Relaxed structures: Im-3m Mo(110) on C2/c ZnSiO3(110)

10 cells of Mo(110) on 2 of ZnSiO3(110), with [1-1-1] along [001]; the film is strained by +0.0% and −3.1% in the plane and +1.1% along its normal. The learned potential PET-MAD placed the film on the substrate, for up to three pairs of terminations. DFT then relaxed up to 6 Å on each side of the interface, with the rest of the substrate held and the rest of the film rigid, and the same atoms of each slab alone.

The interface (60 Mo, 72 O, 24 Si and 24 Zn atoms), relaxed in r2SCAN+rVV10:
180
Lattice="5.2836 0 0 1.7977 12.8521 0 0 0 44.8" pbc="T T F"
O 5.619 5.266 6.548
O 3.876 11.692 6.548
O 0.412 2.439 7.051
O 3.953 8.865 7.051
Zn 1.426 0.516 7.191
Zn 4.966 6.942 7.191
Si 5.714 4.017 7.522
Si 3.971 10.443 7.522
O 3.279 6.35 7.971
O 6.82 12.776 7.971
Zn 4.292 1.723 8.221
Zn 2.549 8.149 8.221
O 4.341 3.978 8.524
O 1.712 4.188 8.541
O 2.599 10.404 8.524
O 5.253 10.614 8.541
O 2.535 1.088 8.754
Si 3.084 5.01 8.834
O 6.075 7.514 8.754
Si 6.625 11.436 8.834
Si 2.087 1.399 10.275
O 0.555 2.017 10.253
Si 5.628 7.824 10.275
O 4.095 8.443 10.253
O 2.975 5.383 10.408
O 6.516 11.809 10.408
O 3.216 2.472 10.793
O 1.473 8.898 10.793
Zn 1.373 4.825 11.246
Zn 4.913 11.251 11.246
O 2.109 0.181 11.357
Si 4.729 2.445 11.405
O 5.65 6.607 11.357
Si 2.986 8.871 11.405
O 5.099 3.924 11.91
O 3.356 10.35 11.91
Zn 4.018 5.697 12.119
Zn 2.275 12.123 12.119
O 4.785 1.278 12.537
O 3.042 7.704 12.537
O 2.351 5.031 13.036
O 5.892 11.457 13.036
Zn 3.119 0.612 13.454
Zn 1.376 7.038 13.454
O 2.037 2.385 13.663
O 5.577 8.811 13.663
O 4.993 6.125 14.124
O 3.25 12.55 14.124
Si 2.346 3.879 14.19
Si 5.886 10.305 14.19
Zn 0.477 1.469 14.307
Zn 4.018 7.895 14.307
O 3.812 3.898 14.905
O 2.069 10.325 14.905
O 4.2 0.829 15.226
O 2.457 7.255 15.226
O 1.171 4.26 15.265
Si 4.987 4.975 15.282
O 4.711 10.686 15.265
Si 3.244 11.401 15.282
Si 3.892 1.363 16.717
O 2.425 2.078 16.734
Si 2.149 7.789 16.717
O 5.966 8.504 16.734
O 4.679 5.509 16.773
O 2.936 11.935 16.773
O 5.067 2.44 17.094
O 3.324 8.866 17.094
Zn 3.119 4.87 17.692
Zn 6.659 11.296 17.692
Si 1.25 2.46 17.809
Si 4.79 8.886 17.809
O 3.886 0.214 17.875
O 2.143 6.64 17.875
O 1.559 3.953 18.336
O 5.099 10.379 18.336
Zn 5.76 5.726 18.545
Zn 4.018 12.152 18.545
O 1.244 1.307 18.963
O 4.785 7.733 18.963
O 4.094 5.06 19.462
O 2.351 11.486 19.462
Zn 4.862 0.641 19.88
Zn 3.119 7.067 19.88
O 3.824 2.436 20.059
O 2.086 8.844 20.081
Si 4.092 3.922 20.629
O 1.439 6.184 20.612
Si 2.333 10.344 20.634
O 5.013 12.59 20.59
Zn 2.276 1.542 20.651
Zn 5.763 7.983 20.736
O 5.543 3.938 21.358
O 0.713 0.951 21.512
O 3.715 10.474 21.484
O 6.355 10.586 21.634
O 2.887 4.255 21.684
Si 1.431 5.005 21.748
O 4.141 7.517 21.652
Si 4.988 11.453 21.765
Si 0.521 1.265 23.056
Si 3.838 7.83 23.204
O 4.318 1.893 23.283
O 1.152 5.499 23.254
O 4.962 12.022 23.276
O 1.687 2.321 23.512
O 2.345 8.488 23.474
O 4.995 8.912 23.677
O 2.443 12.782 23.931
O 3.882 6.511 24.122
Si 3.124 2.381 24.23
Si 6.402 8.846 24.467
O 3.474 3.842 24.814
Zn 5.128 5.119 24.778
Zn 2.337 5.551 24.817
Zn 3.799 11.676 24.803
Zn 6.223 12.163 24.854
O 1.445 10.232 25.287
O 3.029 1.532 25.654
O 6.128 7.784 25.71
Mo 2.751 3.345 26.999
Mo 1.02 5.904 27.095
Mo 5.382 10.95 27.089
Mo 2.787 10.973 27.11
Mo 1.738 0.674 27.168
Mo 4.526 0.813 27.156
Mo 5.515 3.404 27.194
Mo 4.543 8.35 27.222
Mo 3.633 5.86 27.292
Mo 2.031 8.441 27.344
Mo 1.021 2.018 29.343
Mo 3.647 2.027 29.346
Mo 4.532 12.312 29.339
Mo 1.894 4.588 29.395
Mo 4.542 4.58 29.374
Mo 2.781 7.155 29.42
Mo 5.425 7.179 29.438
Mo 6.305 9.735 29.406
Mo 3.679 9.762 29.408
Mo 1.88 12.275 29.361
Mo 1.88 0.731 31.619
Mo 4.523 0.74 31.619
Mo 2.773 3.3 31.632
Mo 5.412 3.295 31.639
Mo 2.796 11.027 31.65
Mo 1.022 5.861 31.653
Mo 3.664 5.869 31.674
Mo 4.551 8.442 31.656
Mo 1.912 8.459 31.659
Mo 5.433 11.028 31.655
Mo 1.009 2.02 33.907
Mo 3.651 2.02 33.907
Mo 1.897 4.591 33.907
Mo 4.539 4.591 33.907
Mo 2.785 7.161 33.907
Mo 5.427 7.161 33.907
Mo 3.673 9.732 33.907
Mo 6.315 9.732 33.907
Mo 1.919 12.302 33.907
Mo 4.561 12.302 33.907
Mo 1.89 0.734 36.152
Mo 4.532 0.734 36.152
Mo 2.778 3.304 36.152
Mo 5.42 3.304 36.152
Mo 1.024 5.875 36.152
Mo 3.666 5.875 36.152
Mo 1.912 8.445 36.152
Mo 4.554 8.445 36.152
Mo 2.8 11.015 36.152
Mo 5.442 11.015 36.152
Mo 1.012 2.022 38.323
Mo 3.654 2.022 38.323
Mo 1.9 4.592 38.323
Mo 4.542 4.592 38.323
Mo 2.788 7.163 38.323
Mo 5.43 7.163 38.323
Mo 3.676 9.733 38.323
Mo 6.318 9.733 38.323
Mo 1.922 12.304 38.323
Mo 4.564 12.304 38.323

The slab of C2/c ZnSiO3(110) alone (72 O, 24 Si and 24 Zn atoms), relaxed in r2SCAN+rVV10:
120
Lattice="5.2836 0 0 1.7977 12.8521 0 0 0 32" pbc="T T F"
O 5.619 5.266 6.55
O 3.876 11.692 6.55
O 0.412 2.439 7.053
O 3.953 8.865 7.053
Zn 1.426 0.516 7.192
Zn 4.966 6.942 7.192
Si 5.714 4.017 7.523
Si 3.971 10.443 7.523
O 3.279 6.35 7.972
O 6.82 12.776 7.972
Zn 4.292 1.723 8.222
Zn 2.549 8.149 8.222
O 4.341 3.978 8.525
O 1.712 4.188 8.543
O 2.599 10.404 8.525
O 5.253 10.614 8.543
O 2.535 1.088 8.755
Si 3.084 5.01 8.835
O 6.075 7.514 8.755
Si 6.625 11.436 8.835
Si 2.087 1.399 10.276
O 0.555 2.017 10.254
Si 5.628 7.824 10.276
O 4.095 8.443 10.254
O 2.975 5.383 10.409
O 6.516 11.809 10.409
O 3.216 2.472 10.794
O 1.473 8.898 10.794
Zn 1.373 4.825 11.247
Zn 4.913 11.251 11.247
O 2.109 0.181 11.358
Si 4.729 2.445 11.407
O 5.65 6.607 11.358
Si 2.986 8.871 11.407
O 5.099 3.924 11.911
O 3.356 10.35 11.911
Zn 4.018 5.697 12.12
Zn 2.275 12.123 12.12
O 4.785 1.278 12.539
O 3.042 7.704 12.539
O 2.351 5.031 13.037
O 5.892 11.457 13.037
Zn 3.119 0.612 13.456
Zn 1.376 7.038 13.456
O 2.037 2.385 13.664
O 5.577 8.811 13.664
O 4.993 6.125 14.126
O 3.25 12.55 14.126
Si 2.346 3.879 14.192
Si 5.886 10.305 14.192
Zn 0.477 1.469 14.308
Zn 4.018 7.895 14.308
O 3.812 3.898 14.906
O 2.069 10.325 14.906
O 4.2 0.829 15.228
O 2.457 7.255 15.228
O 1.171 4.26 15.267
Si 4.987 4.975 15.283
O 4.711 10.686 15.267
Si 3.244 11.401 15.283
Si 3.892 1.363 16.719
O 2.425 2.078 16.735
Si 2.149 7.789 16.719
O 5.966 8.504 16.735
O 4.679 5.509 16.774
O 2.936 11.935 16.774
O 5.067 2.44 17.095
O 3.324 8.866 17.095
Zn 3.119 4.87 17.694
Zn 6.659 11.296 17.694
Si 1.25 2.46 17.81
Si 4.79 8.886 17.81
O 3.886 0.214 17.876
O 2.143 6.64 17.876
O 1.559 3.953 18.337
O 5.099 10.379 18.337
Zn 5.76 5.726 18.546
Zn 4.018 12.152 18.546
O 1.244 1.307 18.965
O 4.785 7.733 18.965
O 4.094 5.06 19.463
O 2.351 11.486 19.463
Zn 4.862 0.641 19.881
Zn 3.119 7.067 19.881
O 3.751 2.418 20.092
O 2.008 8.844 20.092
Si 4.139 3.893 20.597
O 1.479 6.158 20.649
Si 2.396 10.319 20.597
O 5.019 12.584 20.649
Zn 2.209 1.508 20.756
Zn 5.75 7.934 20.756
O 5.655 3.859 21.212
O 3.912 10.285 21.212
O 0.602 0.959 21.595
O 4.142 7.384 21.594
Si 1.497 4.938 21.73
Si 5.038 11.364 21.73
O 3.034 4.325 21.753
O 6.574 10.752 21.753
Si 0.5 1.338 23.167
Si 4.042 7.763 23.167
O 1.048 5.249 23.251
O 4.588 11.675 23.251
O 1.876 2.153 23.454
O 4.529 2.373 23.481
O 5.418 8.578 23.454
O 2.786 8.799 23.481
Zn 4.564 4.623 23.767
Zn 2.821 11.049 23.767
O 3.845 6.423 24.03
O 2.102 12.849 24.03
Si 3.152 2.327 24.482
Si 1.409 8.753 24.482
Zn 2.165 5.822 24.82
Zn 5.705 12.248 24.82
O 3.159 3.907 24.948
O 6.699 10.334 24.949
O 3.252 1.075 25.454
O 1.51 7.501 25.454

The strained slab of Im-3m Mo(110) alone (60 Mo atoms), relaxed in r2SCAN+rVV10:
60
Lattice="5.2836 0 0 1.7977 12.8521 0 0 0 25.6" pbc="T T F"
Mo 1.892 0.764 7.231
Mo 4.534 0.764 7.231
Mo 2.78 3.334 7.231
Mo 5.422 3.334 7.231
Mo 1.026 5.905 7.231
Mo 3.668 5.905 7.231
Mo 1.914 8.475 7.231
Mo 4.556 8.475 7.231
Mo 2.802 11.045 7.231
Mo 5.444 11.045 7.231
Mo 1.015 2.049 9.389
Mo 3.657 2.049 9.389
Mo 1.903 4.619 9.389
Mo 4.545 4.619 9.389
Mo 2.791 7.19 9.389
Mo 5.433 7.19 9.389
Mo 3.679 9.76 9.389
Mo 6.321 9.76 9.389
Mo 1.925 12.33 9.389
Mo 4.567 12.33 9.389
Mo 1.892 0.764 11.653
Mo 4.534 0.764 11.653
Mo 2.78 3.334 11.653
Mo 5.422 3.334 11.653
Mo 1.026 5.905 11.653
Mo 3.668 5.905 11.653
Mo 1.914 8.475 11.653
Mo 4.556 8.475 11.653
Mo 2.802 11.046 11.653
Mo 5.444 11.046 11.653
Mo 1.014 2.049 13.918
Mo 3.656 2.049 13.918
Mo 1.902 4.619 13.918
Mo 4.544 4.619 13.918
Mo 2.79 7.19 13.918
Mo 5.432 7.19 13.918
Mo 3.678 9.76 13.918
Mo 6.32 9.76 13.918
Mo 1.924 12.331 13.918
Mo 4.566 12.331 13.918
Mo 1.895 0.763 16.164
Mo 4.537 0.763 16.164
Mo 2.783 3.333 16.164
Mo 5.425 3.333 16.164
Mo 1.029 5.903 16.164
Mo 3.671 5.903 16.164
Mo 1.917 8.474 16.164
Mo 4.559 8.474 16.164
Mo 2.805 11.044 16.164
Mo 5.447 11.044 16.164
Mo 1.017 2.051 18.335
Mo 3.659 2.051 18.335
Mo 1.905 4.621 18.335
Mo 4.546 4.621 18.335
Mo 2.793 7.192 18.335
Mo 5.434 7.192 18.335
Mo 3.68 9.762 18.335
Mo 6.322 9.762 18.335
Mo 1.927 12.332 18.335
Mo 4.568 12.332 18.335
